Relaxed crystal structures

Mg2Au (I4/mcm), relaxed in r2SCAN:
{"group": "I4/mcm", "cell": {"a": 6.553, "c": 5.581}, "sites": [["Mg", "8h", 0.1701, 0.6701, 0], ["Au", "4a", 0, 0, 0.25]]}
